Relaxed structures: amorphous Si89Al11 oxynitride with 80% N

A learned potential made each cell by melting and quenching, and DFT then relaxed it at 0 K.

A cell of the glass, with its volume free (Al5N47O11Si37), relaxed in r2SCAN+rVV10:
100
Lattice="10.5392 0 0 0 10.5392 0 0 0 10.5392" pbc="T T T"
N 3.856 6.026 0.007
N 3.134 3.348 0.063
Si 9.181 10.535 0.124
Si 5.539 6.223 0.302
N 7.446 9.956 0.289
N 0.788 6.54 0.385
N 7.906 2.992 0.502
O 10.531 3.859 0.735
Si 10.106 7.733 0.738
N 2.841 8.554 0.679
N 5.305 2.191 1.023
N 10.147 9.332 1.143
Si 4.461 0.733 1.184
N 9.817 1.178 1.267
Si 9.421 2.822 1.309
N 8.721 6.868 1.304
Si 3.818 3.019 1.586
N 5.118 9.802 1.719
Si 6.74 2.431 1.803
N 6.012 6.357 1.937
Si 6.817 9.973 1.981
N 3.241 1.521 2.114
Si 10.35 10.501 2.365
O 3.858 4.295 2.504
Al 3.628 8.898 2.493
Si 7.519 6.931 2.552
N 7.252 0.992 2.671
O 9.234 3.258 2.878
N 6.575 3.711 2.893
Al 5.296 5.039 3.091
N 7.395 8.631 3.061
O 2.887 7.461 3.192
N 1.247 10.482 3.22
Si 2.636 0.866 3.468
Si 8.005 4.019 3.687
N 8.092 5.773 3.793
N 9.507 10.286 3.927
Si 1.623 7.033 4.019
N 0.966 5.54 4.084
N 3.586 10.128 4.086
O 2.138 2.144 4.339
Al 8.057 1.293 4.369
Si 8.196 9.218 4.477
O 4.987 5.682 4.677
N 0.739 8.253 4.827
Si 0.545 10.057 4.763
N 8.056 3.062 5.154
Si 8.259 6.205 5.414
N 8.638 7.863 5.472
N 7.632 10.451 5.479
Si 0.934 4.992 5.633
Si 3.807 10.101 5.749
Si 1.95 1.885 5.92
Si 10.224 7.598 6.043
N 0.875 0.511 6.188
Si 5.402 5.427 6.197
N 5.293 9.377 6.278
N 3.572 1.26 6.361
N 1.3 3.473 6.377
N 7.121 5.495 6.399
N 9.798 5.71 6.36
Si 7.209 3.692 6.516
O 1.906 6.074 6.46
N 5.468 3.674 6.562
N 2.967 8.851 6.706
Si 6.654 10.233 6.806
Si 4.854 2.153 7.097
O 6.207 1.24 7.188
N 4.583 6.588 7.219
Si 4.515 8.341 7.383
N 0.058 8.465 7.409
Si 3.005 6.111 7.678
Si 1.714 8.544 7.801
N 8.077 3.603 8.034
Si 9.323 4.848 7.972
Si 1.613 3.662 8.068
N 7.336 9.311 8.089
Al 0.71 0.594 8.186
N 3.077 4.562 8.303
Al 9.145 9.169 8.328
N 1.731 2.057 8.605
O 4.466 2.403 8.657
N 0.329 4.607 8.686
N 2.331 7.267 8.753
O 1.879 9.802 8.883
N 4.741 9.021 9.007
N 9.728 0.165 9.085
Si 6.45 9.062 9.547
Si 3.149 1.981 9.551
N 8.741 5.37 9.63
Si 7.434 3.959 9.695
Si 4.079 4.485 9.73
O 9.279 7.909 9.688
N 5.854 4.676 9.922
Si 3.303 9.515 9.878
N 6.56 7.358 9.99
Si 8.119 6.859 10.245
N 3.552 0.549 10.296
Si 10.522 5.112 10.287
Si 2.474 7.057 10.495

A cell of the glass, with its volume free (Al4N44O12Si36), relaxed in r2SCAN+rVV10:
96
Lattice="10.2781 0 0 0 10.2781 0 0 0 10.2781" pbc="T T T"
N 7.21 9.986 0.231
N 0.527 1.632 0.295
Si 5.622 0.368 0.44
N 6.944 4.69 0.373
O 8.561 7.071 0.405
Si 0.781 5.293 0.63
Si 9.922 7.967 0.727
Si 4.504 2.914 0.768
N 3.174 1.742 0.98
Si 5.537 5.557 0.976
Si 8.222 5.565 1.001
N 5.888 1.953 1.081
N 9.588 4.536 1.082
Si 1.567 2.531 1.381
N 1.829 4.171 1.359
O 2.012 9.739 1.395
Si 0.593 0.34 1.527
N 0.669 6.844 1.528
N 4.457 4.41 1.573
N 9.596 9.512 1.552
N 4.867 9.658 1.643
Si 7.945 9.945 1.862
Si 3.367 0.181 2.036
N 5.808 6.707 2.215
Si 5.677 8.369 2.534
N 1.028 1.531 2.745
Al 3.03 4.759 2.654
N 8.027 5.509 2.723
O 7.541 0.98 2.778
N 7.386 8.658 2.85
Si 9.385 4.501 2.85
N 2.649 6.48 3.316
Si 0.941 6.758 3.26
O 8.925 3.095 3.474
Si 6.692 6.019 3.62
N 3.307 0.451 3.719
N 0.372 5.171 3.814
O 5.299 2.49 4.044
N 4.71 8.313 3.951
Si 6.635 1.503 4.079
N 10.188 7.914 4.131
N 2.744 3.702 4.172
Si 4.028 6.785 4.226
Si 8.367 8.105 4.217
Si 1.738 1.309 4.348
N 5.257 5.469 4.353
Si 4.458 9.81 4.69
N 5.993 0.161 4.946
Si 1.275 4.261 4.966
N 7.566 6.783 4.973
Si 3.989 2.878 5.054
Si 8.967 2.921 5.111
N 8.571 9.399 5.33
N 1.173 10.229 5.338
N 7.804 1.737 5.386
N 0.422 2.763 5.371
Si 10.239 9.057 5.471
O 8.242 4.291 5.674
N 2.757 1.795 5.853
N 3.779 6.617 5.902
Si 7.394 0.167 5.975
Si 4.979 5.311 6.057
N 4.571 3.709 6.374
Si 7.803 5.71 6.375
N 3.856 9.578 6.375
Si 2.38 0.251 6.54
N 1.382 4.842 6.745
Si 3.655 7.904 6.963
O 0.039 8.551 7.012
Al 1.421 2.792 7.1
N 6.273 5.698 7.198
O 9.014 5.79 7.506
N 6.856 10.262 7.639
Si 10.253 4.794 7.933
N 2.251 7.638 7.871
N 5.062 8.013 7.91
Si 5.257 9.671 7.975
N 1.853 0.073 8.145
Al 4.109 3.68 8.123
Si 2.201 5.931 8.051
N 10.178 3.117 8.154
N 3.796 5.489 8.328
Si 1.052 8.803 8.251
O 2.686 2.633 8.417
Si 5.266 6.408 8.46
O 9.376 0.446 8.663
Si 7.784 0.474 9.047
N 0.936 5.521 9.189
N 4.622 0.263 9.272
Al 2.927 1.092 9.322
Si 9.668 2.001 9.287
N 7.95 2.175 9.484
N 5.136 3.211 9.453
O 0.332 8.457 9.634
O 5.413 6.627 10.036
Si 6.686 3.05 10.165

A cell of the glass, with its volume free (Al5N47O11Si37), relaxed in r2SCAN+rVV10:
100
Lattice="10.4105 0 0 0 10.4105 0 0 0 10.4105" pbc="T T T"
N 6.9 9.126 0.193
Al 7.147 0.602 0.261
N 3.007 6.574 0.255
Al 3.518 8.316 0.347
Si 4.923 2.606 0.409
Si 1.412 5.876 0.386
N 3.354 1.852 0.725
Si 9.651 2.364 0.741
N 9.904 9.217 0.745
Si 3.67 5.224 1.054
O 6.871 5.591 1.142
Si 9.477 7.615 1.15
N 2.035 4.574 1.337
O 0.495 6.826 1.26
O 8.82 3.664 1.372
Si 0.557 10.357 1.471
Si 6.189 9.126 1.707
N 6.042 2.906 1.771
Si 7.289 4.123 1.808
N 4.437 8.836 1.809
N 6.752 0.297 2.105
N 10.063 1.359 2.085
O 1.986 0.027 2.316
Si 2.93 1.362 2.281
O 4.364 5.395 2.54
N 8.631 7.268 2.524
Si 7.228 6.369 2.592
Si 5.97 1.56 2.85
Si 1.836 4.146 2.905
N 6.329 7.903 3.132
N 4.343 1.249 3.154
N 2.088 2.573 3.261
N 7.286 4.816 3.384
Si 4.633 8.396 3.439
Si 9.723 0.983 3.772
N 1.155 8.159 3.838
N 9.246 9.763 3.763
Al 8.148 8.316 4.007
N 2.135 5.313 4.057
Si 3.888 5.504 4.129
N 3.735 7.239 4.509
N 0.796 0.597 4.613
Si 1.789 6.904 4.615
Si 0.295 9.342 4.602
N 6.214 1.831 4.695
Al 6.486 3.979 4.734
N 4.592 9.591 4.701
Si 4.544 0.915 4.81
Si 1.823 1.874 4.843
N 8.961 2.052 5.03
N 4.745 4.536 5.137
O 8.128 7.087 5.273
O 9.48 4.723 5.534
N 3.28 1.63 5.644
O 1.05 3.057 5.647
Si 7.571 1.304 5.735
Si 4.011 8.442 5.833
N 7.637 9.986 5.912
Si 9.882 3.234 6.029
Si 8.362 5.771 6.17
N 10.286 8.87 6.212
O 1.57 6.795 6.251
N 6.976 4.78 6.386
Si 5.328 4.737 6.756
N 5.351 8.005 6.788
N 2.75 9.058 6.81
Si 1.227 8.22 7.041
Si 6.417 9.35 7.011
Si 8.945 9.466 7.084
Al 3.141 2.366 7.285
N 5.241 0.226 7.384
N 7.462 1.795 7.422
O 9.098 6.218 7.557
N 4.875 3.208 7.669
N 9.9 3.027 7.769
N 4.359 5.724 7.823
N 7.674 8.73 8.012
Si 5.864 1.753 8.108
Si 3.674 9.988 8.052
N 9.694 0.115 8.255
N 2.351 3.709 8.277
Si 4.877 7.305 8.316
Si 8.935 1.696 8.435
N 2.886 1.02 8.482
N 0.562 8.063 8.65
Si 3.868 4.345 8.721
Si 0.728 3.729 8.84
Si 9.913 6.632 8.87
N 4.046 8.655 9.084
O 6.152 6.928 9.239
N 0.498 5.348 9.43
Si 7.397 7.945 9.513
Si 0.11 9.562 9.498
N 5.803 1.617 9.778
Si 2.111 1.485 9.936
N 8.786 7.115 10.047
N 8.55 1.649 10.09
N 0.709 2.601 10.153
N 1.365 0.005 10.324
N 4.468 4.217 10.33

A cell of the glass, with its volume free (Al4N48O12Si39), relaxed in r2SCAN+rVV10:
103
Lattice="10.5857 0 0 0 10.5857 0 0 0 10.5857" pbc="T T T"
Si 3.518 3.888 0.176
N 1.16 6.872 0.281
Si 0.634 8.62 0.529
Si 9.553 3.389 0.64
O 10.144 4.936 0.574
N 8.851 7.212 0.821
N 7.897 2.93 0.865
N 5.028 3.322 0.992
O 2.163 4.37 1.025
O 3.839 8.162 0.96
N 8.495 0.074 1.105
Si 6.861 9.915 1.156
Si 0.992 5.462 1.27
Si 5.26 7.332 1.296
Si 8.577 1.56 1.923
N 10.13 2.407 1.923
N 6.129 0.751 1.953
N 6.21 8.605 2.034
Si 5.082 2.137 2.218
N 4.995 5.981 2.156
N 0.085 8.683 2.18
O 3.535 1.726 2.355
Si 9.257 7.623 2.38
O 0.56 5.602 2.812
N 1.411 0.538 3.116
Si 0.641 2.107 3.231
O 3.814 9.851 3.279
Si 3.08 0.645 3.483
O 1.688 3.349 3.497
Si 0.757 9.574 3.519
N 8.329 1.111 3.569
Al 5.249 8.952 3.595
Si 6.655 0.847 3.661
Si 4.574 5.912 3.698
N 5.755 2.328 3.796
N 8.692 7.145 3.807
Si 1.465 4.893 4.008
N 2.861 5.809 4.008
O 5.452 4.918 4.64
N 4.605 7.47 4.616
N 1.711 8.578 4.581
N 6.321 10.055 4.623
N 10.511 2.101 4.813
Si 2.832 7.312 4.835
N 10.218 9.881 4.829
Si 9.374 0.802 4.928
O 3.442 1.257 4.969
Si 6.027 3.471 5.011
O 7.664 3.456 5.151
Si 8.783 6.954 5.431
N 0.691 4.829 5.552
Si 0.532 8.841 5.9
Si 0.635 3.139 6.039
Si 7.226 9.719 5.988
N 8.328 0.432 6.243
N 10.284 7.368 6.208
Si 3.64 2.119 6.315
Al 5.36 7.523 6.325
N 7.386 7.991 6.285
N 5.126 3.035 6.497
N 8.311 5.561 6.464
N 2.433 6.893 6.47
Si 8.46 3.825 6.553
N 2.155 2.824 6.752
Si 0.85 6.145 6.756
N 4.272 8.915 6.904
N 9.921 3.047 7.152
Si 2.779 8.252 7.444
N 1.359 9.253 7.418
O 6.358 10.467 7.422
N 7.52 2.823 7.586
Si 7.469 6.594 7.565
N 3.819 1.059 7.722
Si 7.604 1.11 7.676
N 5.761 6.392 7.686
Si 4.721 10.177 7.855
Si 5.959 3.183 8.054
Al 2.173 2.02 8.384
N 0.823 5.955 8.489
N 0.724 1.022 8.614
Si 9.937 1.978 8.559
N 8.685 0.822 8.918
N 8.358 6.789 8.958
N 3.113 7.755 9.018
Si 0.873 9.968 8.954
N 5.924 1.908 9.318
N 6.137 4.367 9.298
Si 5.272 5.855 9.263
Si 2.233 6.357 9.449
Si 4.333 1.325 9.467
N 4.448 10.172 9.59
O 10.052 3.046 9.749
N 3.631 5.311 9.727
Al 9.97 6.412 9.79
N 10.144 9.188 9.81
N 3.141 2.46 9.875
N 7.265 9.241 10.135
Si 8.727 10.135 10.072
Si 3.409 8.959 10.229
Si 7.565 7.53 10.291
N 5.977 6.907 10.398
N 1.857 9.629 10.414
Si 6.406 3.182 10.549
